Relaxed point defects in Mg3Te2Se (Cc)

Each is one defect in a periodic cell, named by the atoms that it adds and removes. Nearby atoms may have rearranged, and its site needn't be the most stable one. Unless it was free, the lattice is the bulk crystal's, which may come from another functional.

One interstitial Al atom (AlMg48Se16Te32, charge +3), relaxed in r2SCAN+rVV10:
97
Lattice="5.0781 0 -14.4503 -15.3443 0 -0.0079 -7.6722 13.3014 -0.0039" pbc="T T T"
Mg -9.973 5.287 -14.375
Mg -2.899 10.111 -14.36
Mg -14.098 12.355 -14.437
Mg 1.161 3.405 -14.298
Mg -6.472 3.476 -14.307
Mg -2.467 5.447 -14.289
Mg -6.265 12.166 -14.328
Te -11.571 7.837 -13.454
Te -0.033 1.045 -13.414
Te -7.758 1.172 -13.413
Te -3.872 3.193 -13.398
Te -11.56 3.28 -13.418
Se -0.035 5.519 -13.414
Se -7.65 5.606 -13.427
Te -3.811 7.717 -13.407
Te -15.267 9.88 -13.439
Te -7.597 9.885 -13.434
Se -3.846 12.255 -13.416
Se -11.666 11.99 -13.338
Al -12.794 9.981 -12.543
Mg -7.69 5.63 -10.824
Mg -0.078 5.613 -10.822
Mg -3.907 12.308 -10.814
Mg -7.694 9.791 -10.664
Mg -11.467 12.446 -10.676
Mg -7.562 1.133 -10.645
Mg 0.141 1.102 -10.635
Mg -11.568 3.136 -10.642
Mg -3.892 3.176 -10.619
Mg -11.276 7.576 -10.585
Mg -3.747 7.741 -10.624
Mg -15.576 9.784 -10.558
Te -12.758 9.961 -9.918
Se 2.563 1.039 -9.802
Se -5.139 1.073 -9.787
Te -1.264 3.336 -9.814
Te -8.948 3.375 -9.826
Te -12.823 5.484 -9.838
Te -5.12 5.503 -9.805
Se -1.301 7.638 -9.801
Se -8.889 7.681 -9.812
Te -5.089 10.018 -9.811
Te -8.907 12.136 -9.823
Te -16.629 12.182 -9.844
Mg -12.845 0.973 -7.212
Mg -5.147 1.003 -7.187
Mg -16.712 7.593 -7.205
Mg -8.968 7.57 -7.208
Mg -9.014 3.454 -7.058
Mg -12.634 5.489 -7.056
Mg -16.528 12.171 -7.057
Mg -1.341 3.461 -7.046
Mg -4.994 5.52 -7.03
Mg -5.188 10.122 -7.041
Mg -8.802 12.204 -7.041
Mg -12.851 10.12 -6.769
Te -14.076 7.736 -6.281
Te -10.183 9.905 -6.277
Te -10.241 1.11 -6.241
Te -2.555 1.111 -6.216
Te -14.057 3.27 -6.219
Te -6.391 3.266 -6.215
Se -10.217 5.565 -6.212
Se -2.56 5.558 -6.195
Te -6.391 7.767 -6.212
Te -17.891 9.903 -6.242
Se -6.384 12.236 -6.197
Se -14.076 12.257 -6.243
Mg -10.268 5.641 -3.625
Mg -2.63 5.614 -3.621
Mg -14.075 12.333 -3.646
Mg -6.448 12.363 -3.622
Mg -10.129 1.14 -3.486
Mg -2.425 1.095 -3.451
Mg -14.148 3.194 -3.462
Mg -6.454 3.163 -3.464
Mg -13.879 7.749 -3.498
Mg -6.284 7.709 -3.457
Mg -17.97 9.79 -3.494
Mg -10.229 9.807 -3.49
Te -15.318 10.014 -2.713
Te -19.169 12.158 -2.677
Se -7.684 1.029 -2.634
Se 0.003 1.078 -2.587
Te -3.831 3.337 -2.596
Te -11.517 3.374 -2.608
Te -7.681 5.49 -2.59
Te -15.362 5.574 -2.615
Se -11.459 7.707 -2.634
Se -3.832 7.681 -2.632
Te -7.59 10.023 -2.604
Te -11.487 12.138 -2.638
Mg -7.602 1.112 -0.104
Mg -19.295 7.442 -0.128
Mg -11.476 7.603 -0.056
Mg -15.42 0.999 -0.024
Mg -15.167 10.099 -0.017

One interstitial Al atom (AlMg48Se16Te32, atomic moments summing to 0.3 μB), relaxed in r2SCAN+rVV10:
97
Lattice="5.0781 0 -14.4503 -15.3443 0 -0.0079 -7.6722 13.3014 -0.0039" pbc="T T T"
Mg -14.108 7.658 -14.454
Mg -6.455 7.642 -14.44
Mg -10.38 10.308 -14.356
Mg -14.057 12.284 -14.408
Mg -6.483 3.504 -14.295
Mg 1.194 3.498 -14.294
Mg -10.116 5.568 -14.287
Mg -2.423 5.603 -14.286
Mg -2.629 10.166 -14.287
Mg -6.288 12.201 -14.288
Se -11.639 12.502 -13.663
Te -0.042 1.143 -13.471
Te -7.75 1.181 -13.461
Te -11.527 3.312 -13.452
Te -3.839 3.373 -13.458
Te -15.323 9.97 -13.481
Se -7.682 5.61 -13.414
Se 0.007 5.622 -13.437
Te -11.513 7.802 -13.438
Te -3.848 7.821 -13.447
Te -7.664 9.942 -13.435
Se -3.856 12.269 -13.439
Al -10.233 10.058 -11.574
Mg -11.602 12.436 -11.03
Mg -7.633 5.517 -10.818
Mg -0.011 5.67 -10.846
Mg -3.879 12.315 -10.848
Mg -7.539 1.069 -10.7
Mg 0.143 1.102 -10.698
Mg -11.57 3.148 -10.686
Mg -3.842 3.182 -10.697
Mg -3.657 7.759 -10.68
Mg -15.378 9.815 -10.715
Mg -11.208 7.652 -10.569
Mg -7.682 9.609 -10.558
Se -5.097 1.088 -9.859
Te -16.617 12.142 -9.86
Se 2.565 1.04 -9.83
Te -8.939 3.286 -9.836
Te -1.216 3.367 -9.84
Te -12.767 5.499 -9.813
Te -5.035 5.514 -9.83
Se -1.226 7.702 -9.834
Te -12.752 10.031 -9.837
Te -5.058 10.009 -9.819
Te -8.938 12.171 -9.835
Se -8.786 7.438 -9.617
Mg -5.136 0.976 -7.261
Mg -12.826 0.964 -7.242
Mg -16.63 7.618 -7.247
Mg -8.999 3.461 -7.072
Mg -1.323 3.46 -7.068
Mg -4.946 5.541 -7.062
Mg -8.931 7.536 -7.076
Mg -12.819 10.123 -7.064
Mg -16.468 12.176 -7.088
Mg -8.816 12.16 -7.051
Mg -12.642 5.513 -7.038
Mg -5.14 10.123 -7.048
Te -10.218 1.106 -6.254
Te -6.352 3.282 -6.271
Te -2.547 1.108 -6.23
Te -14.041 3.253 -6.223
Se -2.511 5.584 -6.215
Te -14.036 7.769 -6.225
Te -6.318 7.775 -6.166
Te -17.843 9.911 -6.245
Te -10.186 9.884 -6.223
Se -14.03 12.246 -6.247
Se -6.38 12.229 -6.229
Se -10.225 5.531 -6.144
Mg -14.084 12.363 -3.658
Mg -10.269 5.664 -3.566
Mg -2.575 5.695 -3.619
Mg -6.455 12.339 -3.641
Mg -10.082 1.129 -3.485
Mg -2.424 1.129 -3.455
Mg -14.123 3.186 -3.454
Mg -6.411 3.233 -3.506
Mg -17.939 9.836 -3.477
Mg -13.912 7.781 -3.449
Mg -6.225 7.794 -3.408
Mg -10.283 9.834 -3.445
Se -7.628 1.124 -2.696
Te -15.3 10.064 -2.651
Te -19.191 12.188 -2.709
Se 0.007 1.073 -2.602
Te -11.489 3.363 -2.604
Te -3.792 3.4 -2.617
Te -15.322 5.546 -2.611
Te -7.648 5.552 -2.605
Se -11.484 7.718 -2.582
Se -3.787 7.73 -2.587
Te -7.65 10.047 -2.605
Te -11.499 12.193 -2.617
Mg -7.699 1.149 -0.122
Mg -15.417 1.015 -0.016

One interstitial S atom (Mg24SSe8Te16), loosely relaxed in r2SCAN+rVV10:
49
Lattice="-6.3751 6.6507 7.2232 -6.3751 -6.6507 7.2232 8.9692 -6.6507 7.2311" pbc="T T T"
Mg -1.215 -1.047 3.603
Mg 2.64 -3.473 3.846
Se -2.556 0.985 4.472
Te -2.41 -3.323 4.647
Te 1.369 -1.118 4.701
Mg -3.103 0.775 6.937
Mg 1.294 -5.648 7.208
Mg -6.218 -5.732 7.283
Mg -2.531 -3.243 7.408
Mg -6.289 -1.258 7.412
Mg 1.631 -1.15 7.464
Te 3.901 -5.524 8.131
Te 0.106 -3.332 8.234
Te -3.638 -5.618 8.306
Se -3.88 -1.226 8.279
Te -1.062 1.881 8.28
Te -3.898 3.297 8.262
Mg 0.085 -7.613 10.875
Mg 3.995 -5.573 10.862
Mg -3.765 -1.013 10.88
Mg 0.397 1.148 10.891
Mg 0.043 -3.468 10.998
Mg -7.41 1.066 11.018
Mg -3.569 -5.549 11.073
Mg -7.588 -3.528 11.114
Te -1.104 -1.051 11.741
Te 2.691 -3.296 11.805
Se -4.978 1.05 11.846
Te -1.074 -9.925 11.9
Te 2.689 -7.799 11.873
Se -1.132 -5.578 11.898
Te -8.798 -1.169 11.909
Te -4.956 -3.316 11.971
Mg -1.212 -5.653 14.492
Mg -0.967 -1.034 14.525
Mg 2.458 -3.232 14.551
Mg -1.134 -9.861 14.651
Mg -8.607 -1.216 14.677
Mg -5.005 -3.293 14.762
Se -2.295 -7.757 15.517
Te 1.392 -5.604 15.479
Te -2.284 -3.269 15.454
Se 1.43 -1.083 15.465
Se -6.173 -1.048 15.515
Te 1.442 -10.171 15.568
S -5.093 -5.659 15.783
Mg -2.424 -7.623 18.104
Mg -2.435 -3.485 18.219
Se -3.597 -5.587 19.172

One interstitial S atom (Mg24SSe8Te16, charge +4), loosely relaxed in r2SCAN+rVV10:
49
Lattice="-6.3751 6.6507 7.2232 -6.3751 -6.6507 7.2232 8.9692 -6.6507 7.2311" pbc="T T T"
Mg -1.238 -1.074 3.528
Te -2.462 -3.381 4.489
Te 1.32 -1.244 4.647
Se -2.451 0.894 4.692
Mg 6.27 -5.958 7.082
Mg -5.941 -5.904 7.303
Mg 0.929 -5.719 7.284
Mg -2.563 -3.233 7.255
Mg -2.73 0.833 7.257
Mg -6.342 -1.274 7.367
Mg 1.487 -1.27 7.384
Mg -6.402 3.367 7.352
Se -3.914 -1.251 8.193
Te -3.471 -5.633 8.306
Te 0.008 -3.397 8.341
Te -3.797 3.143 8.315
Te 3.776 -5.725 8.361
Te -0.156 0.729 8.413
Mg -3.912 -1.117 10.71
Mg -0.028 -7.798 10.953
Mg -7.448 0.979 10.982
Mg 0.377 1.244 11.002
Mg -3.577 -5.728 11.05
Mg 0.092 -3.772 11.071
Mg -7.697 -3.605 11.139
Mg -3.886 3.027 11.076
Mg 4.069 -5.742 11.264
Te 2.577 -7.962 11.84
Te 2.704 -3.392 11.796
Te -8.842 -1.232 11.881
Se -1.202 -5.74 11.99
Te -4.947 -3.448 11.978
Te -1.196 -1.25 12.038
Se -5.015 0.859 11.957
Te -1.245 -10.128 12.081
Te -3.107 -1.5 14.113
Mg -1.301 -5.512 14.539
Mg -8.697 -1.347 14.642
Mg -1.083 -9.352 14.708
Mg -5.311 -3.662 14.787
Te 1.303 -5.622 15.446
Se 1.406 -1.076 15.363
Te 1.357 -10.331 15.54
S -2.796 -3.571 15.485
Se -2.546 -7.526 15.584
Se -6.225 -1.332 15.559
Mg -2.476 -3.521 18.129
Mg -2.475 -7.692 18.168
Se -3.671 -5.622 19.162

One interstitial S atom (Mg24SSe8Te16, charge +1, atomic moments summing to 0.6 μB), relaxed in r2SCAN+rVV10:
49
Lattice="-6.3751 6.6507 7.2232 -6.3751 -6.6507 7.2232 8.9692 -6.6507 7.2311" pbc="T T T"
Mg -1.22 -1.022 3.64
Mg 2.524 -3.458 3.832
Te -2.393 -3.31 4.649
Se -2.523 1.014 4.608
Te 1.371 -1.087 4.722
Mg -3.298 0.816 7.035
Mg 1.301 -5.608 7.216
Mg -6.196 -5.754 7.293
Mg -2.52 -3.226 7.402
Mg -6.296 -1.289 7.412
Mg 1.59 -1.104 7.485
Te 3.912 -5.535 8.141
Te 0.108 -3.305 8.243
Te -3.939 3.375 8.242
Te -3.634 -5.583 8.322
Se -3.902 -1.249 8.323
Te -1.121 1.993 8.33
Mg 0.129 -7.605 10.836
Mg 4.04 -5.565 10.892
Mg -3.798 -1.038 10.918
Mg 0.055 -3.507 10.996
Mg 0.544 0.973 11.017
Mg -7.411 1.079 11.016
Mg -3.548 -5.543 11.081
Mg -7.605 -3.524 11.055
Te -1.07 -10.048 11.645
Te 2.699 -3.3 11.803
Te -1.119 -1.102 11.751
Te 2.707 -7.805 11.87
Se -1.114 -5.619 11.893
Te -8.771 -1.172 11.889
Se -4.983 1.045 11.857
Te -4.993 -3.347 11.984
Mg -1.17 -5.675 14.478
Mg 2.391 -3.222 14.536
Mg -0.957 -1.041 14.532
Mg -1.189 -9.895 14.552
Mg -8.601 -1.144 14.651
Mg -4.914 -3.21 14.77
Se -2.315 -7.77 15.449
Te 1.381 -10.193 15.492
Te 1.418 -5.62 15.478
Te -2.237 -3.301 15.456
Se 1.424 -1.069 15.495
Se -6.16 -1.025 15.49
S -5.187 -5.577 15.829
Mg -2.365 -7.679 18.06
Mg -2.403 -3.48 18.219
Se -3.48 -5.629 19.177

One interstitial S atom (Mg24SSe8Te16, charge +3, atomic moments summing to 0.6 μB), relaxed in r2SCAN+rVV10:
49
Lattice="-6.3751 6.6507 7.2232 -6.3751 -6.6507 7.2232 8.9692 -6.6507 7.2311" pbc="T T T"
Mg -1.06 -1.032 3.483
Mg 2.7 -3.445 4.141
Se -2.543 0.992 4.348
Te -2.404 -3.216 4.768
Te 1.378 -1.072 4.79
Mg -3.583 -0.868 5.773
Mg -6.281 -5.707 7.228
Te -1.636 1.605 7.241
Mg 1.398 -5.649 7.266
Mg -6.23 3.351 7.334
Mg -2.397 -3.349 7.63
Mg -6.272 -1.191 7.629
Mg 1.483 -0.924 7.59
Te 4.023 -5.554 8.102
Te 0.242 -3.317 8.309
Se -3.734 -1.2 8.298
Te -3.736 -5.619 8.385
Te -3.483 3.335 8.436
Mg 3.924 -5.454 10.794
Mg 0.083 -7.537 10.908
Mg 3.923 -10.148 11.046
Mg -7.575 -3.411 11.036
Mg -3.772 -1.011 10.976
Mg 0.117 -3.434 11.069
Mg -7.368 1.103 11.085
Mg 0.297 1.161 11.069
Mg -3.517 -5.535 11.153
Te 2.768 -3.232 11.85
Te -1.13 -1.079 11.793
Te -1.009 -9.858 11.918
Se -1.079 -5.529 11.947
Te -8.803 -1.099 11.928
Se -4.96 1.073 11.901
Te 2.767 -7.742 12.001
Te -4.989 -3.326 12.017
Mg -1.132 -5.646 14.525
Mg -0.891 -1.133 14.571
Mg -1.227 -9.755 14.688
Mg -8.492 -0.975 14.66
Mg -4.904 -3.184 14.798
Se 1.565 -1.173 15.405
Te 1.397 -10.133 15.531
Se -2.425 -7.633 15.52
Te -2.279 -3.337 15.543
Te 1.463 -5.507 15.575
Se -6.119 -1.049 15.574
S -5.869 -5.349 15.772
Mg -2.408 -7.576 18.093
Se -3.654 -5.576 19.112
